Relaxed structures: I4/mmm In(101) on Pm-3m PrMg(100)

5 cells of In(101) on 3 of PrMg(100), with [10-1] along [011]; the film is strained by +0.3% and −4.1% in the plane and +3.3% along its normal. The learned potential PET-MAD placed the film on the substrate, for up to three pairs of terminations. DFT then relaxed up to 6 Å on each side of the interface, with the rest of the substrate held and the rest of the film rigid, and the same atoms of each slab alone.

The interface (In25Mg9Pr9), relaxed in r2SCAN+rVV10:
43
Lattice="3.9095 3.9095 0 -7.8189 3.9095 0 0 0 38.4" pbc="T T F"
Mg -1.953 1.947 7.263
Mg -5.862 5.856 7.263
Mg -1.953 5.856 7.263
Pr -3.909 3.906 9.297
Pr 0 3.906 9.297
Pr -3.909 7.815 9.297
Mg -1.954 1.95 11.316
Mg -5.864 5.86 11.316
Mg -1.954 5.86 11.316
Pr 0.001 3.892 13.247
Pr -7.806 3.91 13.251
Pr -3.917 3.898 13.255
Mg -1.944 5.825 15.132
Mg -5.837 5.877 15.125
Mg -1.982 1.94 15.15
Pr -7.765 3.916 17.083
Pr -3.935 3.897 17.131
Pr -0.014 3.852 17.137
In -2.215 2.038 19.094
In -5.656 5.93 19.062
In -1.912 5.743 19.195
In -0.058 0.366 20.349
In 0.106 3.63 20.616
In -4.129 3.94 20.775
In -2.271 1.986 22.364
In -1.755 5.127 22.374
In 2.342 2.779 22.59
In -6.478 3.971 22.906
In -2.393 1.317 25.372
In 0.735 2.099 25.372
In -4.739 3.663 25.372
In -1.611 4.445 25.372
In -3.957 6.79 25.372
In -0.55 0.806 28.113
In -2.896 3.152 28.113
In 0.232 3.934 28.113
In -5.241 5.498 28.113
In -2.114 6.28 28.113
In -1.061 2.645 30.877
In 2.067 3.427 30.877
In -6.534 4.209 30.877
In -3.406 4.991 30.877
In -0.279 5.773 30.877

The strained slab of I4/mmm In(101) alone (In25), relaxed in r2SCAN+rVV10:
25
Lattice="3.9095 3.9095 0 -7.8189 3.9095 0 0 0 24" pbc="T T F"
In -0.456 0.456 6.503
In -2.801 2.802 6.503
In 0.326 3.584 6.503
In -5.147 5.147 6.503
In -2.019 5.929 6.503
In -0.993 2.232 9.23
In 2.135 3.014 9.23
In -6.466 3.795 9.23
In -3.339 4.577 9.23
In -0.211 5.359 9.23
In 0.828 1.747 11.984
In -4.645 3.31 11.984
In -1.518 4.092 11.984
In 1.61 4.874 11.984
In -3.863 6.438 11.984
In -0.456 0.454 14.724
In -2.802 2.8 14.724
In 0.325 3.582 14.724
In -5.148 5.145 14.724
In -2.02 5.927 14.724
In -0.967 2.293 17.488
In 2.16 3.075 17.488
In -6.44 3.856 17.488
In -3.313 4.638 17.488
In -0.185 5.42 17.488

The interface (In25Mg9Pr9), relaxed in r2SCAN+rVV10:
43
Lattice="3.9095 3.9095 0 -7.8189 3.9095 0 0 0 38.4" pbc="T T F"
Pr -3.913 3.908 7.527
Pr -0.004 3.908 7.527
Pr 3.906 3.908 7.527
Mg -1.956 1.954 9.409
Mg 1.954 1.954 9.409
Mg -1.956 5.864 9.409
Pr -3.913 3.911 11.412
Pr -0.004 3.911 11.412
Pr 3.905 3.911 11.412
Mg -1.963 1.936 13.338
Mg 1.934 1.938 13.341
Mg -1.932 5.884 13.338
Pr -3.87 3.93 15.231
Pr -0.006 3.878 15.276
Pr 3.874 3.879 15.276
Mg -1.996 1.936 17.331
Mg -5.941 5.738 17.333
Mg -1.835 5.966 17.294
In -3.714 4.008 18.669
In 3.704 3.871 18.754
In 0.03 3.83 18.882
In -1.929 6.128 20.247
In -2.09 2.033 20.422
In -5.761 5.488 20.37
In 3.512 3.915 22.059
In 0.246 3.066 22.18
In -3.483 4.871 22.512
In -0.256 5.902 22.685
In -2.552 1.788 25.207
In 0.575 2.569 25.207
In -4.898 4.133 25.207
In -1.77 4.915 25.207
In -4.116 7.261 25.207
In -0.709 1.277 27.948
In -3.055 3.622 27.948
In 0.073 4.404 27.948
In -5.401 5.968 27.948
In -2.273 6.75 27.948
In -4.347 2.333 30.711
In -1.22 3.115 30.711
In 1.908 3.897 30.711
In -6.693 4.679 30.711
In -3.566 5.461 30.711
